Relaxed surfaces of Sc4InN3 (P63/mmc)

Miller indices refer to the conventional cell with roughly a = 3.2 Å, c = 25.2 Å. A slab's termination, or an adsorbate's site, needn't be the most stable one. Unless it was free, the lattice is the bulk crystal's, which may come from another functional.

A (0001) slab (2 In, 6 N and 8 Sc atoms), relaxed in RPBE with the first 11 atoms held:
16
Lattice="3.2619 0 0 -1.631 2.8249 0 0 0 37.8672" pbc="T T F"
N 0 0 11.246
Sc 1.631 0.942 12.51
N 0 1.883 13.926
Sc 0 0 15.043
In 1.631 0.942 17.637
Sc 0 0 20.231
N 0 1.883 21.347
Sc 1.631 0.942 22.764
N 0 0 24.027
Sc 0 1.883 25.29
N 1.631 0.942 26.707
Sc 0 0 7.454
N 1.631 0.942 8.559
Sc 0 1.883 9.986
Sc 0 0 27.824
In 0 1.883 30.475

A (0001) slab with N added as an adsorbate (6 In, 19 N and 24 Sc atoms), relaxed in RPBE with the first 39 atoms held:
49
Lattice="0 5.6498 0 -4.8929 2.8249 0 0 0 37.8672" pbc="T T F"
In -3.262 1.883 6.142
In 0 1.883 6.142
In -1.631 4.708 6.142
Sc 0 0 8.793
Sc -1.631 2.825 8.793
Sc -3.262 5.65 8.793
N -1.631 0.942 9.91
N -3.262 3.767 9.91
N 0 3.767 9.91
Sc -3.262 1.883 11.327
Sc 0 1.883 11.327
Sc -1.631 4.708 11.327
N 0 0 12.59
N -1.631 2.825 12.59
N -3.262 5.65 12.59
Sc -1.631 0.942 13.853
Sc -3.262 3.767 13.853
Sc 0 3.767 13.853
N -3.262 1.883 15.27
N 0 1.883 15.27
N -1.631 4.708 15.27
Sc 0 0 16.387
Sc -1.631 2.825 16.387
Sc -3.262 5.65 16.387
In -1.631 0.942 18.981
In -3.262 3.767 18.981
In 0 3.767 18.981
Sc 0 0 21.575
Sc -1.631 2.825 21.575
Sc -3.262 5.65 21.575
N -3.262 1.883 22.691
N 0 1.883 22.691
N -1.631 4.708 22.691
Sc -1.631 0.942 24.108
Sc -3.262 3.767 24.108
Sc 0 3.767 24.108
N 0 0 25.371
N -1.631 2.825 25.371
N -3.262 5.65 25.371
Sc -1.631 4.708 26.579
Sc -3.261 1.883 26.662
Sc -4.892 4.708 26.662
N -1.631 0.943 28.036
N -3.263 3.766 28.036
N -4.891 6.59 28.035
Sc -1.631 2.992 29.193
Sc -3.117 5.566 29.194
Sc -0.144 5.566 29.193
N -1.63 4.708 30.279

A (0001) slab with O added as an adsorbate (6 In, 18 N, 1 O and 24 Sc atoms), relaxed in r2SCAN with the first 39 atoms held:
49
Lattice="0 5.5847 0 -4.8365 2.7924 0 0 0 37.5685" pbc="T T F"
In -1.612 0.931 6.168
In -3.224 3.723 6.168
In 0 3.723 6.168
Sc 0 0 8.736
Sc -1.612 2.792 8.736
Sc -3.224 5.585 8.736
N -3.224 1.862 9.856
N 0 1.862 9.856
N -1.612 4.654 9.856
Sc -1.612 0.931 11.25
Sc -3.224 3.723 11.25
Sc 0 3.723 11.25
N 0 0 12.502
N -1.612 2.792 12.502
N -3.224 5.585 12.502
Sc -3.224 1.862 13.754
Sc 0 1.862 13.754
Sc -1.612 4.654 13.754
N -1.612 0.931 15.148
N -3.224 3.723 15.148
N 0 3.723 15.148
Sc 0 0 16.264
Sc -1.612 2.792 16.264
Sc -3.224 5.585 16.264
In -3.224 1.862 18.804
In 0 1.862 18.804
In -1.612 4.654 18.804
Sc 0 0 21.345
Sc -1.612 2.792 21.345
Sc -3.224 5.585 21.345
N -1.612 0.931 22.461
N -3.224 3.723 22.461
N 0 3.723 22.461
Sc -3.224 1.862 23.855
Sc 0 1.862 23.855
Sc -1.612 4.654 23.855
N 0 0 25.107
N -1.612 2.792 25.107
N -3.224 5.585 25.107
Sc 0 3.723 26.336
Sc -1.612 0.931 26.395
Sc -3.225 3.723 26.395
N 0 1.874 27.73
N -1.601 4.648 27.73
N -3.235 7.44 27.73
Sc -1.505 2.855 28.924
Sc 0 5.46 28.924
Sc -3.333 5.648 28.924
O -0.001 3.724 29.932

A (0001) slab with H added as an adsorbate (1 H, 6 In, 18 N and 24 Sc atoms), relaxed in RPBE with the first 39 atoms held:
49
Lattice="0 5.6498 0 -4.8929 2.8249 0 0 0 37.8672" pbc="T T F"
In -3.262 1.883 6.142
In 0 1.883 6.142
In -1.631 4.708 6.142
Sc 0 0 8.793
Sc -1.631 2.825 8.793
Sc -3.262 5.65 8.793
N -1.631 0.942 9.91
N -3.262 3.767 9.91
N 0 3.767 9.91
Sc -3.262 1.883 11.327
Sc 0 1.883 11.327
Sc -1.631 4.708 11.327
N 0 0 12.59
N -1.631 2.825 12.59
N -3.262 5.65 12.59
Sc -1.631 0.942 13.853
Sc -3.262 3.767 13.853
Sc 0 3.767 13.853
N -3.262 1.883 15.27
N 0 1.883 15.27
N -1.631 4.708 15.27
Sc 0 0 16.387
Sc -1.631 2.825 16.387
Sc -3.262 5.65 16.387
In -1.631 0.942 18.981
In -3.262 3.767 18.981
In 0 3.767 18.981
Sc 0 0 21.575
Sc -1.631 2.825 21.575
Sc -3.262 5.65 21.575
N -3.262 1.883 22.691
N 0 1.883 22.691
N -1.631 4.708 22.691
Sc -1.631 0.942 24.108
Sc -3.262 3.767 24.108
Sc 0 3.767 24.108
N 0 0 25.371
N -1.631 2.825 25.371
N -3.262 5.65 25.371
Sc -3.262 1.883 26.62
Sc 0 1.883 26.633
Sc -1.631 4.708 26.633
N -1.628 0.94 28.061
N -3.262 3.77 28.061
N -0.003 3.765 28.061
Sc -4.852 2.801 29.161
Sc -1.672 2.801 29.161
Sc -3.262 5.697 29.161
H -3.262 1.883 30.187

A (0001) slab with H added as an adsorbate (1 H, 6 In, 18 N and 24 Sc atoms), relaxed in RPBE with the first 39 atoms held:
49
Lattice="0 5.6498 0 -4.8929 2.8249 0 0 0 37.8672" pbc="T T F"
In -3.262 1.883 6.142
In 0 1.883 6.142
In -1.631 4.708 6.142
Sc 0 0 8.793
Sc -1.631 2.825 8.793
Sc -3.262 5.65 8.793
N -1.631 0.942 9.91
N -3.262 3.767 9.91
N 0 3.767 9.91
Sc -3.262 1.883 11.327
Sc 0 1.883 11.327
Sc -1.631 4.708 11.327
N 0 0 12.59
N -1.631 2.825 12.59
N -3.262 5.65 12.59
Sc -1.631 0.942 13.853
Sc -3.262 3.767 13.853
Sc 0 3.767 13.853
N -3.262 1.883 15.27
N 0 1.883 15.27
N -1.631 4.708 15.27
Sc 0 0 16.387
Sc -1.631 2.825 16.387
Sc -3.262 5.65 16.387
In -1.631 0.942 18.981
In -3.262 3.767 18.981
In 0 3.767 18.981
Sc 0 0 21.575
Sc -1.631 2.825 21.575
Sc -3.262 5.65 21.575
N -3.262 1.883 22.691
N 0 1.883 22.691
N -1.631 4.708 22.691
Sc -1.631 0.942 24.108
Sc -3.262 3.767 24.108
Sc 0 3.767 24.108
N 0 0 25.371
N -1.631 2.825 25.371
N -3.262 5.65 25.371
Sc -3.263 1.884 26.632
Sc -4.891 4.709 26.632
Sc -1.631 4.707 26.632
N -1.63 0.941 27.94
N -3.261 3.766 28.115
N 0 3.766 28.115
Sc -0.07 0.04 29.177
Sc -1.63 2.744 29.176
Sc -3.192 5.689 29.176
H -1.631 0.942 30.412

A (0001) slab with OH added as an adsorbate (1 H, 6 In, 18 N, 1 O and 24 Sc atoms), relaxed in RPBE with the first 39 atoms held:
50
Lattice="0 5.6498 0 -4.8929 2.8249 0 0 0 37.8672" pbc="T T F"
In -3.262 1.883 6.142
In 0 1.883 6.142
In -1.631 4.708 6.142
Sc 0 0 8.793
Sc -1.631 2.825 8.793
Sc -3.262 5.65 8.793
N -1.631 0.942 9.91
N -3.262 3.767 9.91
N 0 3.767 9.91
Sc -3.262 1.883 11.327
Sc 0 1.883 11.327
Sc -1.631 4.708 11.327
N 0 0 12.59
N -1.631 2.825 12.59
N -3.262 5.65 12.59
Sc -1.631 0.942 13.853
Sc -3.262 3.767 13.853
Sc 0 3.767 13.853
N -3.262 1.883 15.27
N 0 1.883 15.27
N -1.631 4.708 15.27
Sc 0 0 16.387
Sc -1.631 2.825 16.387
Sc -3.262 5.65 16.387
In -1.631 0.942 18.981
In -3.262 3.767 18.981
In 0 3.767 18.981
Sc 0 0 21.575
Sc -1.631 2.825 21.575
Sc -3.262 5.65 21.575
N -3.262 1.883 22.691
N 0 1.883 22.691
N -1.631 4.708 22.691
Sc -1.631 0.942 24.108
Sc -3.262 3.767 24.108
Sc 0 3.767 24.108
N 0 0 25.371
N -1.631 2.825 25.371
N -3.262 5.65 25.371
Sc -3.262 1.883 26.622
Sc 0 1.883 26.636
Sc -1.631 4.708 26.636
N -1.648 0.951 28.054
N -3.262 3.747 28.054
N -4.876 6.601 28.054
Sc -1.676 2.8 29.173
Sc -3.261 5.701 29.173
Sc -4.849 8.448 29.173
O -3.262 1.883 30.435
H -3.262 1.883 31.401

A (0001) slab with OH added as an adsorbate (1 H, 6 In, 18 N, 1 O and 24 Sc atoms), relaxed in RPBE with the first 39 atoms held:
50
Lattice="0 5.6498 0 -4.8929 2.8249 0 0 0 37.8672" pbc="T T F"
In -3.262 1.883 6.142
In 0 1.883 6.142
In -1.631 4.708 6.142
Sc 0 0 8.793
Sc -1.631 2.825 8.793
Sc -3.262 5.65 8.793
N -1.631 0.942 9.91
N -3.262 3.767 9.91
N 0 3.767 9.91
Sc -3.262 1.883 11.327
Sc 0 1.883 11.327
Sc -1.631 4.708 11.327
N 0 0 12.59
N -1.631 2.825 12.59
N -3.262 5.65 12.59
Sc -1.631 0.942 13.853
Sc -3.262 3.767 13.853
Sc 0 3.767 13.853
N -3.262 1.883 15.27
N 0 1.883 15.27
N -1.631 4.708 15.27
Sc 0 0 16.387
Sc -1.631 2.825 16.387
Sc -3.262 5.65 16.387
In -1.631 0.942 18.981
In -3.262 3.767 18.981
In 0 3.767 18.981
Sc 0 0 21.575
Sc -1.631 2.825 21.575
Sc -3.262 5.65 21.575
N -3.262 1.883 22.691
N 0 1.883 22.691
N -1.631 4.708 22.691
Sc -1.631 0.942 24.108
Sc -3.262 3.767 24.108
Sc 0 3.767 24.108
N 0 0 25.371
N -1.631 2.825 25.371
N -3.262 5.65 25.371
Sc -3.263 1.884 26.633
Sc -4.892 4.709 26.632
Sc -1.631 4.707 26.633
N -1.631 0.942 27.951
N -3.26 3.766 28.117
N -0.001 3.769 28.116
Sc -0.062 0.038 29.169
Sc -1.63 2.752 29.169
Sc -3.203 5.684 29.168
O -1.641 6.583 30.519
H -1.642 6.582 31.488

A (0001) slab with O added as an adsorbate (8 In, 24 N, 1 O and 32 Sc atoms), relaxed in r2SCAN with the first 32 atoms held:
65
Lattice="6.4487 0 0 -3.2243 5.5847 0 0 0 37.5685" pbc="T T F"
In 1.612 0.931 6.168
In 4.837 0.931 6.168
In 0 3.723 6.168
In 3.224 3.723 6.168
Sc 0 0 8.736
Sc 3.224 0 8.736
Sc -1.612 2.792 8.736
Sc 1.612 2.792 8.736
N 0 1.862 9.856
N 3.224 1.862 9.856
N -1.612 4.654 9.856
N 1.612 4.654 9.856
Sc 1.612 0.931 11.25
Sc 4.837 0.931 11.25
Sc 0 3.723 11.25
Sc 3.224 3.723 11.25
N 0 0 12.502
N 3.224 0 12.502
N -1.612 2.792 12.502
N 1.612 2.792 12.502
Sc 0 1.862 13.754
Sc 3.224 1.862 13.754
Sc -1.612 4.654 13.754
Sc 1.612 4.654 13.754
N 1.612 0.931 15.148
N 4.837 0.931 15.148
N 0 3.723 15.148
N 3.224 3.723 15.148
Sc 0 0 16.264
Sc 3.224 0 16.264
Sc -1.612 2.792 16.264
Sc 1.612 2.792 16.264
In 0 1.862 18.806
In 3.224 1.862 18.805
In -1.612 4.654 18.805
In 1.612 4.654 18.805
Sc 0 0 21.349
Sc 3.224 0 21.346
Sc -1.613 2.793 21.349
Sc 1.613 2.793 21.349
N 1.612 0.931 22.459
N 4.836 0.931 22.459
N 0 3.723 22.459
N 3.224 3.723 22.459
Sc 0 1.862 23.862
Sc 3.224 1.854 23.866
Sc -1.606 4.658 23.866
Sc 1.606 4.658 23.866
N 3.224 0 25.094
N 1.614 2.793 25.101
N 4.835 2.793 25.101
N 3.224 5.583 25.101
Sc 3.224 3.723 26.343
Sc 1.591 0.943 26.386
Sc 4.858 0.943 26.386
Sc 0 3.699 26.386
N 3.224 1.84 27.731
N 0 1.862 27.746
N -1.594 4.665 27.731
N 1.594 4.665 27.731
Sc 3.224 0 28.81
Sc 1.685 2.835 28.953
Sc 4.763 2.835 28.953
Sc 3.224 5.5 28.953
O 3.224 3.723 29.899

A (10-19) slab (12 In, 36 N and 48 Sc atoms), relaxed in r2SCAN with the first 34 atoms held:
96
Lattice="3.2243 0 0 1.6122 35.5959 0 0 0 26.4549" pbc="T T F"
Sc 3.224 19.476 11.095
N 1.612 31.653 11.405
Sc 1.612 8.234 11.715
N 3.224 9.681 11.844
Sc 1.612 29.452 11.84
Sc 1.612 0.693 12.083
Sc 1.612 11.326 12.169
In 1.612 21.933 12.229
N 1.612 27.151 12.174
N 3.224 12.869 12.394
In 1.612 3.806 12.559
Sc 1.612 14.413 12.618
N 3.224 34.184 12.614
Sc 1.612 25.046 12.704
N 3.224 16.057 12.943
Sc 3.224 31.882 12.948
Sc 1.612 17.505 13.072
N 3.224 29.682 13.383
Sc 3.224 6.262 13.693
N 1.612 7.71 13.822
Sc 3.224 27.481 13.817
Sc 3.224 9.354 14.147
Sc 1.612 34.317 14.061
In 3.224 19.961 14.207
N 3.224 25.179 14.151
N 1.612 10.898 14.371
In 3.224 1.835 14.536
Sc 3.224 12.442 14.596
N 1.612 32.212 14.591
Sc 3.224 23.074 14.682
N 1.612 14.086 14.921
Sc 1.612 29.911 14.926
Sc 3.224 15.533 15.05
N 1.612 27.71 15.36
N 1.612 35.205 7.647
Sc 1.612 12.275 7.791
N 3.224 13.613 7.958
Sc 1.612 33.286 8.023
Sc 1.612 4.464 8.148
In 1.612 25.98 8.201
Sc 1.612 15.251 8.315
N 1.612 31.066 8.439
In 1.612 7.766 8.471
N 3.224 16.781 8.496
Sc 1.612 0.264 8.654
Sc 1.612 29.112 8.709
N 1.612 2.638 8.84
Sc 1.612 18.255 8.773
N 3.224 19.976 8.99
Sc 1.612 21.36 9.105
N 3.224 33.55 9.447
Sc 3.224 10.197 9.729
N 1.612 11.658 9.837
Sc 3.224 31.388 9.823
Sc 3.224 2.61 10.1
In 3.224 23.901 10.082
Sc 3.224 13.288 10.217
N 3.224 29.105 10.154
N 1.612 14.827 10.419
In 3.224 5.806 10.513
N 3.224 0.55 10.742
Sc 3.224 16.368 10.693
Sc 3.224 27.012 10.697
N 1.612 18.007 10.935
Sc 1.612 33.886 10.952
Sc 1.612 4.278 15.635
N 3.224 5.754 15.819
Sc 1.612 25.49 15.78
Sc 1.612 7.395 16.068
Sc 3.224 32.34 16.084
N 1.612 23.243 16.2
N 3.224 8.937 16.344
In 1.612 17.962 16.281
Sc 1.612 10.478 16.549
Sc 1.612 21.073 16.634
N 3.224 30.223 16.62
In 3.224 35.434 16.715
N 3.224 12.11 16.932
Sc 3.224 27.97 16.875
Sc 1.612 13.572 17.041
N 3.224 25.762 17.416
Sc 3.224 2.403 17.646
Sc 3.224 23.436 17.742
N 1.612 3.787 17.754
N 3.224 21.246 17.918
Sc 3.224 5.5 17.974
Sc 1.612 30.232 18.045
N 1.612 6.977 18.258
In 3.224 16.03 18.294
N 1.612 28.217 18.333
Sc 3.224 8.507 18.446
In 1.612 33.309 18.585
Sc 3.224 19.378 18.671
Sc 1.612 26.241 18.743
N 1.612 10.146 18.806
Sc 3.224 11.483 18.977

A (10-13) slab (8 In, 24 N and 32 Sc atoms), relaxed in r2SCAN with the first 25 atoms held:
64
Lattice="3.2243 0 0 1.6122 26.5643 0 0 0 27.9639" pbc="T T F"
N 1.612 12.417 11.679
Sc 3.224 10.801 12.123
Sc 3.224 0.048 12.472
N 1.612 9.32 12.611
Sc 3.224 23.936 12.564
Sc 3.224 18.591 12.75
Sc 1.612 21.267 12.658
Sc 3.224 7.838 13.1
N 1.612 6.222 13.543
In 3.224 15.594 13.715
Sc 1.612 12.889 13.797
N 3.224 22.161 13.936
N 1.612 24.966 13.887
N 1.612 19.357 13.985
Sc 3.224 4.869 14.075
In 1.612 2.165 14.157
N 3.224 11.537 14.329
Sc 1.612 9.92 14.772
Sc 3.224 25.731 15.122
Sc 1.612 23.056 15.214
N 3.224 8.439 15.261
Sc 3.224 20.386 15.308
Sc 1.612 17.711 15.4
Sc 1.612 6.958 15.75
N 3.224 5.341 16.193
Sc 3.224 20.352 7.565
In 3.224 17.297 8.168
Sc 1.612 14.607 8.531
N 1.612 21.04 8.635
N 3.224 13.315 9.055
Sc 1.612 11.673 9.61
N 3.224 10.237 10.009
Sc 1.612 19.383 10.078
Sc 3.224 22.086 10.119
Sc 1.612 8.737 10.531
N 3.224 7.181 10.952
In 1.612 16.49 10.974
Sc 3.224 13.808 11.164
N 3.224 20.193 11.3
N 1.612 22.809 11.259
Sc 1.612 5.838 11.368
In 3.224 3.137 11.508
N 3.224 25.759 11.703
In 1.612 14.663 16.364
Sc 3.224 11.928 16.499
N 3.224 18.605 16.547
N 1.612 21.288 16.571
N 3.224 24.096 16.558
Sc 1.612 3.942 16.703
In 3.224 1.237 16.938
N 1.612 10.587 16.92
Sc 3.224 9.023 17.34
Sc 1.612 19.529 17.809
Sc 3.224 22.231 17.832
Sc 1.612 24.887 17.801
N 1.612 7.524 17.859
Sc 3.224 6.08 18.262
N 1.612 4.446 18.811
N 3.224 20.412 19.167
N 1.612 23.167 19.217
Sc 3.224 3.145 19.339
In 1.612 0.437 19.728
Sc 1.612 21.24 20.279
Sc 3.224 23.96 20.403

A (10-13) slab (12 In, 36 N and 48 Sc atoms), relaxed in r2SCAN with the first 25 atoms held:
96
Lattice="3.2243 0 0 1.6122 26.5643 0 0 0 33.2637" pbc="T T F"
N 3.224 11.537 14.329
Sc 1.612 9.92 14.772
Sc 3.224 25.731 15.122
Sc 1.612 23.056 15.214
N 3.224 8.439 15.261
Sc 3.224 20.386 15.308
Sc 1.612 17.711 15.4
Sc 1.612 6.958 15.75
N 3.224 5.341 16.193
Sc 3.224 12.009 16.447
In 1.612 14.713 16.365
N 3.224 24.085 16.537
N 3.224 18.477 16.635
N 1.612 21.281 16.586
Sc 1.612 3.988 16.725
In 3.224 1.284 16.807
N 1.612 10.656 16.979
Sc 3.224 9.04 17.422
Sc 1.612 24.851 17.772
N 1.612 7.558 17.911
Sc 3.224 22.175 17.864
Sc 3.224 16.83 18.05
Sc 1.612 19.506 17.958
Sc 3.224 6.077 18.399
N 1.612 4.461 18.843
Sc 3.224 20.353 7.587
In 3.224 17.303 8.193
Sc 1.612 14.612 8.536
N 1.612 21.032 8.667
N 3.224 13.331 9.064
Sc 1.612 11.695 9.634
N 3.224 10.268 10.037
Sc 1.612 19.369 10.098
Sc 3.224 22.058 10.16
Sc 1.612 8.787 10.548
N 3.224 7.218 10.949
In 1.612 16.474 11.004
Sc 3.224 13.825 11.179
N 3.224 20.169 11.322
N 1.612 22.8 11.296
Sc 1.612 5.88 11.353
In 3.224 3.163 11.469
N 3.224 25.729 11.555
N 1.612 12.436 11.686
Sc 3.224 0.064 12.221
Sc 3.224 10.851 12.187
Sc 3.224 24.004 12.504
N 1.612 9.347 12.622
Sc 3.224 18.542 12.746
Sc 1.612 21.228 12.714
Sc 3.224 7.86 13.11
N 1.612 6.262 13.516
In 3.224 15.599 13.721
Sc 1.612 12.916 13.837
Sc 3.224 4.912 14.047
N 1.612 19.316 13.974
N 3.224 22.09 13.978
N 1.612 24.904 13.969
In 1.612 2.211 14.075
Sc 1.612 11.106 19.126
In 3.224 13.834 19.128
N 3.224 20.428 19.216
N 1.612 23.228 19.186
Sc 3.224 3.085 19.338
N 1.612 17.604 19.274
In 1.612 0.399 19.465
N 3.224 9.758 19.654
Sc 1.612 8.152 20.059
Sc 3.224 24.016 20.421
N 3.224 6.665 20.548
Sc 1.612 21.355 20.505
Sc 3.224 18.663 20.57
Sc 1.612 15.973 20.846
Sc 1.612 5.16 20.983
N 3.224 3.575 21.487
In 1.612 12.883 21.715
Sc 3.224 10.141 21.819
N 3.224 22.384 21.831
N 3.224 16.9 21.915
N 1.612 19.585 21.855
Sc 1.612 2.186 21.999
N 1.612 8.803 22.219
In 1.612 26.09 22.187
Sc 3.224 7.229 22.62
N 1.612 5.752 23.131
Sc 1.612 17.87 23.129
Sc 3.224 20.537 23.106
Sc 1.612 23.183 23.084
Sc 3.224 4.322 23.537
N 1.612 2.696 24.107
N 3.224 18.751 24.483
N 1.612 21.479 24.502
Sc 3.224 1.412 24.642
In 3.224 25.291 24.96
Sc 1.612 19.579 25.584
Sc 3.224 22.282 25.682

A (10-14) slab (10 In, 30 N and 40 Sc atoms), relaxed in r2SCAN:
80
Lattice="3.2243 0 0 0 27.5725 0 0 0 28.1598" pbc="T T F"
Sc 0 19.365 7.53
Sc 1.612 22.05 7.76
Sc 1.612 13.783 8.111
In 0 16.404 8.068
N 0 12.47 8.535
N 1.612 20.068 8.753
Sc 1.612 10.831 8.922
N 0 22.688 8.885
N 0 9.38 9.155
N 1.612 25.615 9.318
Sc 1.612 7.869 9.469
In 0 2.152 9.628
N 0 6.269 9.654
Sc 1.612 4.897 9.877
Sc 0 26.504 9.998
Sc 1.612 18.318 10.091
Sc 0 20.989 10.227
Sc 1.612 23.822 10.158
Sc 0 12.772 10.7
In 1.612 15.385 10.753
N 1.612 11.344 11.053
Sc 0 9.721 11.363
N 0 18.992 11.376
N 1.612 21.779 11.527
N 1.612 8.192 11.597
N 0 24.588 11.632
Sc 0 6.664 11.882
In 1.612 0.905 12.083
N 1.612 5.026 12.063
Sc 0 3.616 12.394
Sc 0 17.266 12.721
Sc 1.612 19.951 12.775
Sc 0 22.665 12.786
Sc 1.612 25.362 12.771
Sc 1.612 11.596 13.251
In 0 14.271 13.45
N 0 10.18 13.584
Sc 1.612 8.533 13.823
N 1.612 17.957 13.973
N 0 6.999 14.08
N 0 20.785 14.08
N 1.612 23.614 14.186
Sc 1.612 5.466 14.337
N 0 3.818 14.576
In 0 27.3 14.71
Sc 1.612 2.402 14.909
Sc 1.612 16.209 15.388
Sc 0 18.906 15.374
Sc 1.612 21.62 15.385
Sc 0 24.305 15.439
Sc 0 10.382 15.765
N 1.612 8.973 16.097
In 1.612 13.093 16.077
Sc 0 7.335 16.277
N 0 16.983 16.527
N 1.612 5.806 16.563
N 1.612 19.791 16.633
Sc 0 4.278 16.797
N 0 22.579 16.784
N 1.612 2.654 17.107
In 1.612 26.186 17.406
Sc 0 1.227 17.46
Sc 0 20.582 17.932
Sc 1.612 17.749 18.002
Sc 1.612 23.253 18.069
Sc 0 15.067 18.162
Sc 1.612 9.101 18.283
N 0 7.729 18.506
In 0 11.846 18.532
Sc 1.612 6.129 18.691
N 1.612 15.956 18.842
N 0 4.619 19.005
Sc 1.612 3.167 19.238
N 0 18.883 19.275
N 1.612 21.502 19.407
N 0 1.528 19.625
Sc 1.612 0.216 20.049
In 0 25.167 20.092
Sc 1.612 19.521 20.4
Sc 0 22.206 20.63

A (10-17) slab (10 In, 30 N and 40 Sc atoms), relaxed in r2SCAN with the first 26 atoms held:
80
Lattice="3.2243 0 0 1.6122 31.8991 0 0 0 25.8352" pbc="T T F"
N 3.224 16.614 10.91
N 3.224 25.816 10.978
Sc 1.612 30.607 11.159
In 3.224 20.645 11.68
Sc 3.224 23.793 11.765
N 1.612 28.477 11.863
Sc 1.612 1.262 11.962
In 1.612 4.41 12.047
Sc 1.612 26.347 12.568
N 3.224 31.138 12.749
N 1.612 8.44 12.817
Sc 3.224 6.988 12.868
Sc 3.224 10.112 12.935
N 1.612 11.672 12.967
Sc 3.224 13.232 12.998
N 1.612 14.903 13.117
Sc 3.224 16.356 13.065
N 1.612 24.105 13.185
Sc 3.224 28.896 13.366
In 1.612 18.934 13.886
Sc 1.612 22.082 13.972
N 3.224 26.766 14.07
Sc 1.612 31.45 14.169
In 3.224 2.699 14.254
Sc 3.224 24.636 14.774
N 1.612 29.427 14.956
Sc 1.612 4.509 7.599
In 1.612 7.789 7.555
N 1.612 31.528 7.701
Sc 1.612 29.676 8.314
Sc 3.224 10.506 8.416
N 1.612 2.784 8.503
N 1.612 11.901 8.477
Sc 1.612 0.402 8.625
Sc 3.224 13.526 8.629
N 1.612 15.097 8.64
Sc 3.224 16.584 8.733
N 1.612 18.31 8.746
Sc 3.224 19.702 8.677
N 1.612 27.497 9
In 1.612 22.32 9.34
Sc 1.612 25.604 9.542
N 3.224 30.105 9.69
Sc 3.224 2.912 9.759
In 3.224 6.144 9.762
Sc 3.224 28.011 10.326
N 3.224 0.953 10.648
Sc 1.612 8.704 10.631
N 3.224 10.158 10.575
Sc 1.612 11.806 10.739
N 3.224 13.378 10.77
Sc 1.612 14.935 10.855
Sc 1.612 18.094 10.901
Sc 1.612 5.263 15.035
N 3.224 6.752 15.037
Sc 1.612 8.417 15.084
N 3.224 9.976 15.168
Sc 1.612 11.545 15.197
Sc 1.612 14.65 15.308
N 3.224 13.196 15.362
N 3.224 22.45 15.463
Sc 1.612 27.225 15.545
In 3.224 17.215 16.205
Sc 3.224 20.352 16.162
N 1.612 25.118 16.355
Sc 3.224 29.639 16.382
In 1.612 0.994 16.619
N 3.224 27.683 16.948
Sc 1.612 22.836 16.961
N 1.612 5.038 17.192
Sc 3.224 6.768 17.208
Sc 3.224 3.643 17.253
N 1.612 8.258 17.301
Sc 3.224 9.828 17.31
N 1.612 20.688 17.416
N 1.612 11.456 17.461
Sc 3.224 12.851 17.523
Sc 3.224 25.759 17.612
In 1.612 15.591 18.393
Sc 1.612 18.924 18.387

A (10-16) slab (10 In, 30 N and 40 Sc atoms), relaxed in r2SCAN with the first 31 atoms held:
80
Lattice="3.2243 0 0 0 30.2686 0 0 0 26.2263" pbc="T T F"
Sc 1.612 23.559 11.021
Sc 0 26.159 11.631
N 1.612 21.367 11.8
In 1.612 1.642 12.101
Sc 0 13.63 12.245
Sc 1.612 28.765 12.245
Sc 0 10.51 12.406
N 1.612 12.186 12.403
N 1.612 8.952 12.489
N 0 24.086 12.489
N 1.612 5.718 12.575
Sc 0 7.394 12.571
Sc 0 4.273 12.732
Sc 1.612 19.407 12.732
In 1.612 16.261 12.876
N 1.612 26.805 13.178
Sc 0 22.013 13.346
Sc 1.612 24.613 13.957
N 0 19.822 14.125
In 0 0.097 14.427
Sc 1.612 12.085 14.571
Sc 0 27.219 14.571
Sc 1.612 8.964 14.732
N 0 10.64 14.728
N 0 7.406 14.814
N 1.612 22.54 14.814
N 0 4.172 14.9
Sc 1.612 5.848 14.897
Sc 1.612 2.728 15.058
Sc 0 17.862 15.058
In 0 14.716 15.202
In 1.612 4.715 7.365
Sc 0 16.631 7.599
Sc 1.612 1.488 7.664
N 1.612 15.255 7.778
N 1.612 12.046 7.917
Sc 0 13.535 7.9
Sc 0 7.462 8.035
N 1.612 8.855 7.994
Sc 0 10.484 8.022
In 1.612 19.279 8.053
Sc 1.612 22.354 8.16
N 0 27.067 8.152
Sc 0 25.248 8.728
N 1.612 30.133 8.728
Sc 1.612 27.848 9.044
N 0 22.831 9.394
In 0 3.249 9.697
Sc 0 0.074 9.968
Sc 1.612 15.202 9.952
Sc 1.612 12.053 10.139
N 0 13.721 10.067
N 0 7.275 10.216
N 0 10.494 10.17
N 1.612 25.562 10.189
Sc 1.612 8.929 10.257
Sc 1.612 5.833 10.382
Sc 0 20.896 10.422
In 0 17.829 10.478
N 0 28.413 10.953
N 0 25.286 15.534
Sc 1.612 20.49 15.642
Sc 0 23.159 16.234
N 1.612 18.406 16.449
Sc 0 10.451 16.916
Sc 1.612 25.632 16.913
In 1.612 28.857 16.904
Sc 0 7.431 16.973
N 1.612 9.047 16.977
Sc 0 4.364 17.109
N 1.612 5.854 17.087
N 1.612 2.65 17.217
N 0 21.137 17.248
Sc 0 1.257 17.369
In 1.612 13.13 17.51
N 1.612 23.726 17.61
Sc 1.612 16.278 17.709
Sc 0 18.886 17.882
Sc 1.612 21.903 18.413
N 0 17.057 18.541
